Relaxed structures from a DFT study of CH2OH adsorbed on Mo(110) precovered with 10.7 F per nm²

They can include metastable forms and reference structures, such as a clean host or a free molecule. Learned potentials proposed many of the starting structures, and made any amorphous part.

A slab (CF12H3Mo64O), relaxed in rev-vdW-DF2 with the first 32 atoms held:
81
Lattice="10.9074 0 0 -3.6358 10.2836 0 0 0 22.5" pbc="T T F"
Mo 0 0 6
Mo 2.727 0 6
Mo 5.454 0 6
Mo 8.181 0 6
Mo -0.909 2.571 6
Mo 1.818 2.571 6
Mo 4.545 2.571 6
Mo 7.272 2.571 6
Mo -1.818 5.142 6
Mo 0.909 5.142 6
Mo 3.636 5.142 6
Mo 6.363 5.142 6
Mo -2.727 7.713 6
Mo 0 7.713 6
Mo 2.727 7.713 6
Mo 5.454 7.713 6
Mo 0.909 1.285 8.226
Mo 3.636 1.285 8.226
Mo 6.363 1.285 8.226
Mo 9.089 1.285 8.226
Mo 0 3.856 8.226
Mo 2.727 3.856 8.226
Mo 5.454 3.856 8.226
Mo 8.181 3.856 8.226
Mo -0.909 6.427 8.226
Mo 1.818 6.427 8.226
Mo 4.545 6.427 8.226
Mo 7.272 6.427 8.226
Mo -1.818 8.998 8.226
Mo 0.909 8.998 8.226
Mo 3.636 8.998 8.226
Mo 6.363 8.998 8.226
Mo -0.901 2.571 10.441
Mo 1.818 2.594 10.441
Mo 7.279 2.561 10.422
Mo 9.086 5.102 10.433
Mo 2.737 7.704 10.415
Mo 5.458 7.728 10.428
Mo 2.74 0.007 10.507
Mo 5.476 0.001 10.454
Mo 4.56 2.587 10.458
Mo 0.938 5.127 10.483
Mo 6.372 5.146 10.48
Mo 3.639 5.152 10.538
Mo -2.709 7.712 10.462
Mo -0.003 7.726 10.451
Mo -3.614 10.267 10.539
Mo 4.568 10.275 10.5
Mo 0.94 1.266 12.593
Mo 3.59 1.317 12.595
Mo 8.223 3.815 12.597
Mo -0.905 6.321 12.585
Mo 1.672 6.496 12.644
Mo 4.531 6.48 12.597
Mo 7.22 6.454 12.584
Mo 1.095 8.933 12.586
Mo 3.71 8.939 12.595
Mo 6.358 1.32 12.674
Mo 9.011 1.318 12.651
Mo 5.571 3.666 12.688
Mo 0.102 3.776 12.675
Mo 2.696 3.709 12.78
Mo -1.766 8.822 12.802
Mo 6.442 8.818 12.803
F 10.395 0.553 14.034
F 5.779 5.536 14.024
F 3.072 5.713 14.024
F 2.2 0.441 14.101
F 4.867 0.523 14.094
F 9.492 3.123 14.148
F 8.435 5.561 14.066
F 7.636 0.894 14.248
F 4.198 3.379 14.283
F 4.949 8.686 14.309
F 1.333 3.716 14.397
F 7.851 8.549 14.427
C 0.23 6.957 14.505
O -0.157 8.406 14.456
H -0.556 6.425 15.073
H 1.161 6.868 15.092
H -0.218 8.872 15.321

A slab (CF12H3Mo64O), relaxed in rev-vdW-DF2 with the first 32 atoms held:
81
Lattice="10.9074 0 0 -3.6358 10.2836 0 0 0 22.5" pbc="T T F"
Mo 0 0 6
Mo 2.727 0 6
Mo 5.454 0 6
Mo 8.181 0 6
Mo -0.909 2.571 6
Mo 1.818 2.571 6
Mo 4.545 2.571 6
Mo 7.272 2.571 6
Mo -1.818 5.142 6
Mo 0.909 5.142 6
Mo 3.636 5.142 6
Mo 6.363 5.142 6
Mo -2.727 7.713 6
Mo 0 7.713 6
Mo 2.727 7.713 6
Mo 5.454 7.713 6
Mo 0.909 1.285 8.226
Mo 3.636 1.285 8.226
Mo 6.363 1.285 8.226
Mo 9.089 1.285 8.226
Mo 0 3.856 8.226
Mo 2.727 3.856 8.226
Mo 5.454 3.856 8.226
Mo 8.181 3.856 8.226
Mo -0.909 6.427 8.226
Mo 1.818 6.427 8.226
Mo 4.545 6.427 8.226
Mo 7.272 6.427 8.226
Mo -1.818 8.998 8.226
Mo 0.909 8.998 8.226
Mo 3.636 8.998 8.226
Mo 6.363 8.998 8.226
Mo 0.016 0.018 10.443
Mo 5.454 0.005 10.417
Mo 8.189 0.022 10.431
Mo -1.809 5.145 10.413
Mo 0.928 5.151 10.446
Mo 3.639 5.159 10.441
Mo -0.9 10.26 10.377
Mo -0.893 2.57 10.537
Mo 1.826 2.555 10.475
Mo 4.561 2.568 10.464
Mo 7.288 2.552 10.502
Mo 6.378 5.152 10.471
Mo -2.702 7.695 10.474
Mo 0.028 7.691 10.51
Mo 2.748 7.705 10.538
Mo 5.467 7.712 10.506
Mo 3.743 1.181 12.646
Mo 2.72 3.829 12.598
Mo 5.329 3.805 12.587
Mo -0.053 3.9 12.599
Mo 8.185 3.921 12.63
Mo -1.865 9.033 12.62
Mo 6.308 9.002 12.589
Mo 0.844 9.088 12.65
Mo 3.595 9.062 12.595
Mo 1.037 1.109 12.679
Mo 6.463 1.224 12.657
Mo -0.825 6.348 12.665
Mo 4.591 6.283 12.748
Mo 7.459 6.279 12.689
Mo 9.159 1.083 12.799
Mo 1.949 6.252 12.795
F 1.246 3.078 14.039
F 6.703 3.138 14.042
F 4.894 8.234 14.036
F 9.45 3.142 14.09
F -0.596 8.238 14.082
F 7.615 8.214 14.059
F 2.166 8.34 14.081
F 7.74 0.844 14.349
F -0.253 0.878 14.328
F 6.096 5.937 14.255
F 0.493 5.955 14.311
O 3.964 3.476 14.425
F 3.326 6.054 14.435
C 3.88 2.004 14.724
H 3.857 4.105 15.178
H 4.783 1.739 15.294
H 2.99 1.861 15.355

A slab (CF12H3Mo64O), relaxed in rev-vdW-DF2 with the first 32 atoms held:
81
Lattice="10.9074 0 0 -3.6358 10.2836 0 0 0 22.5" pbc="T T F"
Mo 0 0 6
Mo 2.727 0 6
Mo 5.454 0 6
Mo 8.181 0 6
Mo -0.909 2.571 6
Mo 1.818 2.571 6
Mo 4.545 2.571 6
Mo 7.272 2.571 6
Mo -1.818 5.142 6
Mo 0.909 5.142 6
Mo 3.636 5.142 6
Mo 6.363 5.142 6
Mo -2.727 7.713 6
Mo 0 7.713 6
Mo 2.727 7.713 6
Mo 5.454 7.713 6
Mo 0.909 1.285 8.226
Mo 3.636 1.285 8.226
Mo 6.363 1.285 8.226
Mo 9.089 1.285 8.226
Mo 0 3.856 8.226
Mo 2.727 3.856 8.226
Mo 5.454 3.856 8.226
Mo 8.181 3.856 8.226
Mo -0.909 6.427 8.226
Mo 1.818 6.427 8.226
Mo 4.545 6.427 8.226
Mo 7.272 6.427 8.226
Mo -1.818 8.998 8.226
Mo 0.909 8.998 8.226
Mo 3.636 8.998 8.226
Mo 6.363 8.998 8.226
Mo 5.469 0.003 10.422
Mo -0.903 2.557 10.447
Mo 0.886 5.135 10.432
Mo 3.63 5.165 10.434
Mo 9.069 5.165 10.416
Mo -3.622 10.282 10.401
Mo 2.768 0.003 10.459
Mo 1.846 2.556 10.478
Mo 4.567 2.572 10.485
Mo 7.277 2.585 10.472
Mo 6.364 5.142 10.452
Mo 0.005 7.702 10.521
Mo 2.723 7.685 10.511
Mo 5.472 7.684 10.534
Mo 4.558 10.271 10.469
Mo -2.709 7.706 10.554
Mo -0.11 3.925 12.481
Mo 9.305 1.224 12.605
Mo 0.999 1.283 12.64
Mo 8.141 3.772 12.649
Mo 2.715 3.87 12.572
Mo 5.347 3.859 12.595
Mo -1.89 9.071 12.617
Mo 3.663 9.144 12.61
Mo 3.766 1.143 12.687
Mo 6.384 1.171 12.653
Mo 7.319 6.189 12.732
Mo 1.884 6.296 12.718
Mo 0.951 9.069 12.714
Mo 6.424 9.161 12.696
Mo -0.901 6.271 12.765
Mo 4.53 6.326 12.761
F 6.595 2.962 14.049
F 1.141 3.104 13.983
F 5.013 8.249 14.003
F -0.557 8.289 14.02
F 3.924 3.01 14.083
F 2.342 0.826 14.243
F 9.094 2.61 14.2
F 5.949 5.956 14.312
F 0.57 6.077 14.324
F 7.696 8.787 14.277
F 8.661 6.252 14.352
F 3.152 6.565 14.386
C 2.938 10.025 14.59
O 1.772 9.153 14.824
H 6.262 0.743 14.956
H 2.088 8.281 15.148
H 3.77 9.71 15.236

A slab (CF12H3Mo64O), relaxed in rev-vdW-DF2 with the first 32 atoms held:
81
Lattice="10.9074 0 0 -3.6358 10.2836 0 0 0 22.5" pbc="T T F"
Mo 0 0 6
Mo 2.727 0 6
Mo 5.454 0 6
Mo 8.181 0 6
Mo -0.909 2.571 6
Mo 1.818 2.571 6
Mo 4.545 2.571 6
Mo 7.272 2.571 6
Mo -1.818 5.142 6
Mo 0.909 5.142 6
Mo 3.636 5.142 6
Mo 6.363 5.142 6
Mo -2.727 7.713 6
Mo 0 7.713 6
Mo 2.727 7.713 6
Mo 5.454 7.713 6
Mo 0.909 1.285 8.226
Mo 3.636 1.285 8.226
Mo 6.363 1.285 8.226
Mo 9.089 1.285 8.226
Mo 0 3.856 8.226
Mo 2.727 3.856 8.226
Mo 5.454 3.856 8.226
Mo 8.181 3.856 8.226
Mo -0.909 6.427 8.226
Mo 1.818 6.427 8.226
Mo 4.545 6.427 8.226
Mo 7.272 6.427 8.226
Mo -1.818 8.998 8.226
Mo 0.909 8.998 8.226
Mo 3.636 8.998 8.226
Mo 6.363 8.998 8.226
Mo 1.845 2.544 10.448
Mo 4.545 2.571 10.442
Mo 9.974 2.57 10.434
Mo 3.634 5.127 10.42
Mo 9.089 5.126 10.44
Mo -2.72 7.711 10.41
Mo 1.795 10.273 10.443
Mo 7.285 2.562 10.53
Mo 0.916 5.126 10.468
Mo 6.379 5.132 10.48
Mo 0.003 7.695 10.539
Mo 2.724 7.691 10.451
Mo 5.457 7.707 10.47
Mo -0.867 10.248 10.504
Mo 4.547 10.276 10.523
Mo 7.263 10.274 10.459
Mo 0.866 1.376 12.531
Mo 6.315 1.295 12.589
Mo 0.076 3.84 12.557
Mo 5.447 3.979 12.585
Mo -0.958 6.422 12.611
Mo 2.004 6.418 12.648
Mo 7.339 6.42 12.558
Mo -1.869 8.977 12.621
Mo 3.596 9.055 12.609
Mo 2.799 3.786 12.668
Mo 4.517 6.418 12.677
Mo 6.546 8.909 12.676
Mo 3.741 1.305 12.757
Mo 9.297 1.382 12.798
Mo 8.326 3.88 12.795
Mo 1.096 9.032 12.806
F 7.512 0.374 14.046
F 6.561 2.916 14.028
F 0.306 5.451 14.015
F 1.845 0.297 14.055
F -0.696 8.026 14.068
F 4.778 8.08 14.068
F 7.965 5.346 14.297
F 1.846 7.682 14.323
F 6.404 10.267 14.262
F 4.415 0.066 14.387
F 9.079 2.72 14.404
F 5.094 5.261 14.366
C 3.414 2.648 14.71
O 2.827 3.979 14.825
H 3.57 4.615 15.003
H 2.738 1.956 15.226
H 4.412 2.649 15.167

A slab (F12Mo64), relaxed in rev-vdW-DF2 with the first 32 atoms held:
76
Lattice="10.9074 0 0 -3.6358 10.2836 0 0 0 22.5" pbc="T T F"
Mo 0 0 6
Mo 2.727 0 6
Mo 5.454 0 6
Mo 8.181 0 6
Mo -0.909 2.571 6
Mo 1.818 2.571 6
Mo 4.545 2.571 6
Mo 7.272 2.571 6
Mo -1.818 5.142 6
Mo 0.909 5.142 6
Mo 3.636 5.142 6
Mo 6.363 5.142 6
Mo -2.727 7.713 6
Mo 0 7.713 6
Mo 2.727 7.713 6
Mo 5.454 7.713 6
Mo 0.909 1.285 8.226
Mo 3.636 1.285 8.226
Mo 6.363 1.285 8.226
Mo 9.089 1.285 8.226
Mo 0 3.856 8.226
Mo 2.727 3.856 8.226
Mo 5.454 3.856 8.226
Mo 8.181 3.856 8.226
Mo -0.909 6.427 8.226
Mo 1.818 6.427 8.226
Mo 4.545 6.427 8.226
Mo 7.272 6.427 8.226
Mo -1.818 8.998 8.226
Mo 0.909 8.998 8.226
Mo 3.636 8.998 8.226
Mo 6.363 8.998 8.226
Mo 1.838 2.547 10.436
Mo 4.558 2.56 10.414
Mo 9.981 2.572 10.442
Mo 3.632 5.125 10.411
Mo -2.724 7.704 10.422
Mo 2.705 7.689 10.448
Mo 1.807 10.269 10.436
Mo 7.292 2.548 10.543
Mo 0.897 5.142 10.468
Mo 6.389 5.127 10.504
Mo 9.079 5.13 10.453
Mo 0.006 7.699 10.548
Mo 5.47 7.694 10.472
Mo -0.865 10.26 10.5
Mo 4.55 10.274 10.517
Mo 7.274 10.268 10.46
Mo 0.892 1.414 12.541
Mo 2.852 3.816 12.548
Mo 6.294 1.308 12.607
Mo 0.135 3.853 12.572
Mo 5.387 3.882 12.627
Mo -0.994 6.41 12.636
Mo 7.344 6.401 12.645
Mo 4.475 6.453 12.629
Mo -1.868 8.968 12.626
Mo 3.622 9.044 12.59
Mo 3.715 1.247 12.676
Mo 2.01 6.364 12.721
Mo 6.561 8.918 12.685
Mo 9.299 1.351 12.788
Mo 8.381 3.83 12.783
Mo 1.112 9.017 12.787
F 1.977 0.388 14.019
F 7.513 0.36 14.031
F 4.813 8.082 14.046
F 6.563 2.924 14.058
F 0.262 5.449 14.052
F 5.703 5.541 14.067
F -0.691 8.044 14.073
F 4.499 0.147 14.337
F 8.303 5.405 14.272
F 1.821 7.689 14.324
F 6.437 10.271 14.267
F 9.068 2.665 14.4
